Relaxed surfaces of SiCu3Be8 (P3m1)

Miller indices refer to the conventional cell with roughly a = 4.2 Å, c = 6.9 Å. A slab's termination, or an adsorbate's site, needn't be the most stable one. Unless it was free, the lattice is the bulk crystal's, which may come from another functional.

A (0001) slab with Cl added as an adsorbate (48 Be, 1 Cl, 18 Cu and 6 Si atoms), relaxed in r2SCAN with the first 36 atoms held:
73
Lattice="0 7.3201 0 -6.3394 3.66 0 0 0 26.7213" pbc="T T F"
Si -4.226 2.44 5.932
Si 0 2.44 5.932
Si -2.113 6.1 5.932
Be 0 0 6.085
Be -2.113 3.66 6.085
Be -4.226 7.32 6.085
Cu -2.113 1.22 6.674
Cu -4.226 4.88 6.674
Cu 0 4.88 6.674
Be 0 1.223 7.945
Be -5.281 3.049 7.945
Be -3.172 3.049 7.945
Be -1.054 3.049 7.945
Be -2.113 4.883 7.945
Be -5.285 6.709 7.945
Be -3.168 6.709 7.945
Be -1.059 6.709 7.945
Be -4.226 8.543 7.945
Cu -2.113 1.22 9.283
Cu -4.226 4.88 9.283
Cu 0 4.88 9.283
Be 0 0 9.687
Be -2.113 3.66 9.687
Be -4.226 7.32 9.687
Cu -4.226 2.44 10.083
Cu 0 2.44 10.083
Cu -2.113 6.1 10.083
Be -1.054 0.608 11.413
Be -2.113 2.443 11.413
Be -5.286 4.268 11.413
Be -3.167 4.268 11.413
Be -1.059 4.268 11.413
Be -4.226 6.103 11.413
Be 0 6.103 11.413
Be -5.28 7.928 11.413
Be -3.173 7.928 11.413
Si -4.226 2.447 12.779
Si -6.333 6.096 12.779
Si -2.12 6.096 12.779
Be -6.332 3.664 13.175
Be -2.12 3.664 13.175
Be -4.226 7.312 13.175
Cu -2.113 1.22 13.547
Cu 0 4.88 13.547
Cu -4.226 4.88 13.572
Be -1.052 3.047 14.917
Be -5.28 3.053 14.926
Be -3.173 3.053 14.926
Be -6.336 4.882 14.926
Be -2.117 4.882 14.926
Be -5.282 6.706 14.926
Be -3.17 6.706 14.926
Be -1.061 6.707 14.917
Be -4.226 8.545 14.917
Cu -2.113 1.22 16.138
Cu 0 4.88 16.138
Cu -4.226 4.88 16.25
Be -2.094 3.649 16.682
Be -4.226 7.342 16.682
Be -0.019 7.309 16.682
Cu -4.226 2.453 17.063
Cu -6.328 6.094 17.063
Cu -2.124 6.094 17.063
Be -2.047 2.386 18.318
Be -5.327 4.245 18.335
Be -3.126 4.245 18.335
Be -0.977 4.24 18.318
Be -0.066 6.046 18.318
Be -4.226 6.151 18.335
Be -1.136 7.9 18.318
Be -5.297 8.014 18.318
Be -3.156 8.014 18.318
Cl -4.226 4.88 19.961

A (0001) slab with Cl added as an adsorbate (48 Be, 1 Cl, 18 Cu and 6 Si atoms), relaxed in r2SCAN with the first 36 atoms held:
73
Lattice="0 7.3201 0 -6.3394 3.66 0 0 0 26.7213" pbc="T T F"
Si -4.226 2.44 5.932
Si 0 2.44 5.932
Si -2.113 6.1 5.932
Be 0 0 6.085
Be -2.113 3.66 6.085
Be -4.226 7.32 6.085
Cu -2.113 1.22 6.674
Cu -4.226 4.88 6.674
Cu 0 4.88 6.674
Be 0 1.223 7.945
Be -5.281 3.049 7.945
Be -3.172 3.049 7.945
Be -1.054 3.049 7.945
Be -2.113 4.883 7.945
Be -5.285 6.709 7.945
Be -3.168 6.709 7.945
Be -1.059 6.709 7.945
Be -4.226 8.543 7.945
Cu -2.113 1.22 9.283
Cu -4.226 4.88 9.283
Cu 0 4.88 9.283
Be 0 0 9.687
Be -2.113 3.66 9.687
Be -4.226 7.32 9.687
Cu -4.226 2.44 10.083
Cu 0 2.44 10.083
Cu -2.113 6.1 10.083
Be -1.054 0.608 11.413
Be -2.113 2.443 11.413
Be -5.286 4.268 11.413
Be -3.167 4.268 11.413
Be -1.059 4.268 11.413
Be -4.226 6.103 11.413
Be 0 6.103 11.413
Be -5.28 7.928 11.413
Be -3.173 7.928 11.413
Si -4.233 2.444 12.792
Si 0 2.432 12.792
Si -2.106 6.104 12.792
Be 0 0 13.188
Be -2.113 3.66 13.175
Be -4.226 7.32 13.175
Cu -2.119 1.224 13.534
Cu -4.22 4.884 13.534
Cu 0 4.873 13.534
Be -1.057 3.036 14.923
Be -3.181 3.058 14.923
Be -2.101 4.887 14.923
Be -5.282 6.697 14.923
Be -3.158 6.718 14.923
Be -4.239 8.547 14.923
Be 0 1.21 14.96
Be -5.292 3.055 14.96
Be -1.048 6.715 14.96
Cu -2.137 1.234 16.139
Cu -4.203 4.894 16.139
Cu 0 4.853 16.139
Be -2.113 3.66 16.668
Be -4.226 7.32 16.668
Be 0 0 16.754
Cu 0 2.409 17.08
Cu -4.254 2.456 17.08
Cu -2.086 6.116 17.08
Be -2.172 2.424 18.312
Be -1.013 4.228 18.312
Be -3.155 4.33 18.312
Be -4.167 6.084 18.312
Be -5.327 7.888 18.312
Be -3.184 7.99 18.312
Be -1.116 0.645 18.467
Be -5.223 4.305 18.467
Be 0 6.031 18.467
Cl -6.338 3.66 20.132

A (0001) slab with OH added as an adsorbate (48 Be, 18 Cu, 1 H, 1 O and 6 Si atoms), relaxed in r2SCAN with the first 36 atoms held:
74
Lattice="0 7.3201 0 -6.3394 3.66 0 0 0 26.7213" pbc="T T F"
Si -4.226 2.44 5.932
Si 0 2.44 5.932
Si -2.113 6.1 5.932
Be 0 0 6.085
Be -2.113 3.66 6.085
Be -4.226 7.32 6.085
Cu -2.113 1.22 6.674
Cu -4.226 4.88 6.674
Cu 0 4.88 6.674
Be 0 1.223 7.945
Be -5.281 3.049 7.945
Be -3.172 3.049 7.945
Be -1.054 3.049 7.945
Be -2.113 4.883 7.945
Be -5.285 6.709 7.945
Be -3.168 6.709 7.945
Be -1.059 6.709 7.945
Be -4.226 8.543 7.945
Cu -2.113 1.22 9.283
Cu -4.226 4.88 9.283
Cu 0 4.88 9.283
Be 0 0 9.687
Be -2.113 3.66 9.687
Be -4.226 7.32 9.687
Cu -4.226 2.44 10.083
Cu 0 2.44 10.083
Cu -2.113 6.1 10.083
Be -1.054 0.608 11.413
Be -2.113 2.443 11.413
Be -5.286 4.268 11.413
Be -3.167 4.268 11.413
Be -1.059 4.268 11.413
Be -4.226 6.103 11.413
Be 0 6.103 11.413
Be -5.28 7.928 11.413
Be -3.173 7.928 11.413
Si -4.226 2.443 12.776
Si -6.336 6.098 12.776
Si -2.115 6.098 12.776
Be -6.334 3.662 13.173
Be -2.117 3.662 13.173
Be -4.226 7.315 13.173
Cu -2.112 1.22 13.546
Cu -6.338 8.54 13.546
Cu -4.225 4.88 13.572
Be -5.278 3.049 14.921
Be -3.171 3.049 14.921
Be -1.053 3.049 14.915
Be -6.337 4.883 14.921
Be -2.113 4.883 14.921
Be -5.283 6.707 14.921
Be -3.166 6.707 14.921
Be -1.057 6.709 14.915
Be -4.225 8.542 14.915
Cu -2.111 1.22 16.147
Cu -6.337 8.54 16.147
Cu -4.224 4.88 16.227
Be -2.106 3.657 16.682
Be -4.224 7.326 16.682
Be -0.003 7.317 16.682
Cu -4.224 2.452 17.049
Cu -6.327 6.094 17.049
Cu -2.121 6.094 17.049
Be -2.029 2.387 18.331
Be -0.968 4.226 18.331
Be -0.079 6.047 18.331
Be -1.14 7.885 18.331
Be -5.285 8.026 18.331
Be -3.163 8.026 18.331
Be -5.337 4.237 18.361
Be -3.112 4.237 18.361
Be -4.224 6.164 18.36
O -4.224 4.88 19.379
H -4.223 4.88 20.34

A (0001) slab with OH added as an adsorbate (48 Be, 18 Cu, 1 H, 1 O and 6 Si atoms), relaxed in r2SCAN with the first 36 atoms held:
74
Lattice="0 7.3201 0 -6.3394 3.66 0 0 0 26.7213" pbc="T T F"
Si -4.226 2.44 5.932
Si 0 2.44 5.932
Si -2.113 6.1 5.932
Be 0 0 6.085
Be -2.113 3.66 6.085
Be -4.226 7.32 6.085
Cu -2.113 1.22 6.674
Cu -4.226 4.88 6.674
Cu 0 4.88 6.674
Be 0 1.223 7.945
Be -5.281 3.049 7.945
Be -3.172 3.049 7.945
Be -1.054 3.049 7.945
Be -2.113 4.883 7.945
Be -5.285 6.709 7.945
Be -3.168 6.709 7.945
Be -1.059 6.709 7.945
Be -4.226 8.543 7.945
Cu -2.113 1.22 9.283
Cu -4.226 4.88 9.283
Cu 0 4.88 9.283
Be 0 0 9.687
Be -2.113 3.66 9.687
Be -4.226 7.32 9.687
Cu -4.226 2.44 10.083
Cu 0 2.44 10.083
Cu -2.113 6.1 10.083
Be -1.054 0.608 11.413
Be -2.113 2.443 11.413
Be -5.286 4.268 11.413
Be -3.167 4.268 11.413
Be -1.059 4.268 11.413
Be -4.226 6.103 11.413
Be 0 6.103 11.413
Be -5.28 7.928 11.413
Be -3.173 7.928 11.413
Si -4.219 2.444 12.793
Si -0.007 2.444 12.792
Si -2.113 6.092 12.792
Be 0 0 13.177
Be -2.113 3.66 13.18
Be -4.226 7.32 13.177
Cu -4.232 4.883 13.539
Cu -6.334 8.543 13.539
Cu -2.113 8.533 13.539
Be -0.01 1.224 14.93
Be -5.274 3.057 14.93
Be -3.163 3.054 14.946
Be -1.064 3.054 14.946
Be -2.113 4.872 14.946
Be -5.292 6.717 14.93
Be -3.171 6.699 14.93
Be -1.055 6.699 14.93
Be -4.216 8.544 14.93
Cu -4.246 4.892 16.152
Cu -2.113 8.517 16.152
Cu -6.319 8.552 16.152
Be 0 0 16.686
Be -2.113 3.66 16.714
Be -4.226 7.32 16.686
Cu -4.202 2.454 17.08
Cu -0.025 2.454 17.08
Cu -2.113 6.072 17.08
Be -5.301 4.331 18.343
Be -4.288 6.085 18.343
Be -3.126 7.884 18.343
Be -1.101 7.884 18.343
Be -5.265 7.991 18.343
Be -6.278 9.745 18.343
Be -2.113 2.372 18.48
Be -3.229 4.304 18.48
Be -0.998 4.304 18.48
O -2.113 3.66 19.529
H -2.113 3.661 20.491

A (0001) slab (48 Be, 18 Cu and 6 Si atoms), relaxed in r2SCAN with the first 36 atoms held:
72
Lattice="0 7.3201 0 -6.3394 3.66 0 0 0 26.7213" pbc="T T F"
Si -4.226 2.44 5.932
Si 0 2.44 5.932
Si -2.113 6.1 5.932
Be 0 0 6.085
Be -2.113 3.66 6.085
Be -4.226 7.32 6.085
Cu -2.113 1.22 6.674
Cu -4.226 4.88 6.674
Cu 0 4.88 6.674
Be 0 1.223 7.945
Be -5.281 3.049 7.945
Be -3.172 3.049 7.945
Be -1.054 3.049 7.945
Be -2.113 4.883 7.945
Be -5.285 6.709 7.945
Be -3.168 6.709 7.945
Be -1.059 6.709 7.945
Be -4.226 8.543 7.945
Cu -2.113 1.22 9.283
Cu -4.226 4.88 9.283
Cu 0 4.88 9.283
Be 0 0 9.687
Be -2.113 3.66 9.687
Be -4.226 7.32 9.687
Cu -4.226 2.44 10.083
Cu 0 2.44 10.083
Cu -2.113 6.1 10.083
Be -1.054 0.608 11.413
Be -2.113 2.443 11.413
Be -5.286 4.268 11.413
Be -3.167 4.268 11.413
Be -1.059 4.268 11.413
Be -4.226 6.103 11.413
Be 0 6.103 11.413
Be -5.28 7.928 11.413
Be -3.173 7.928 11.413
Si -4.226 2.441 12.776
Si 0 2.44 12.777
Si -2.113 6.1 12.776
Be 0 0 13.176
Be -2.113 3.66 13.176
Be -4.226 7.32 13.176
Cu -2.113 1.221 13.54
Cu -4.226 4.881 13.543
Cu 0 4.88 13.54
Be -0.001 1.225 14.924
Be -5.281 3.05 14.924
Be -3.174 3.05 14.924
Be -1.054 3.05 14.925
Be -2.114 4.885 14.924
Be -5.286 6.709 14.924
Be -3.168 6.709 14.924
Be -1.06 6.71 14.924
Be -4.227 8.545 14.924
Cu -2.115 1.222 16.136
Cu -4.228 4.882 16.139
Cu -0.002 4.882 16.136
Be -0.002 0.002 16.7
Be -2.115 3.662 16.7
Be -4.228 7.322 16.699
Cu -4.228 2.445 17.036
Cu -6.339 6.101 17.036
Cu -2.117 6.101 17.036
Be -1.092 0.631 18.344
Be -2.114 2.403 18.343
Be -5.252 4.291 18.344
Be -3.205 4.291 18.344
Be -1.025 4.291 18.343
Be -4.228 6.064 18.343
Be -0.002 6.063 18.343
Be -5.318 7.952 18.344
Be -3.138 7.952 18.343
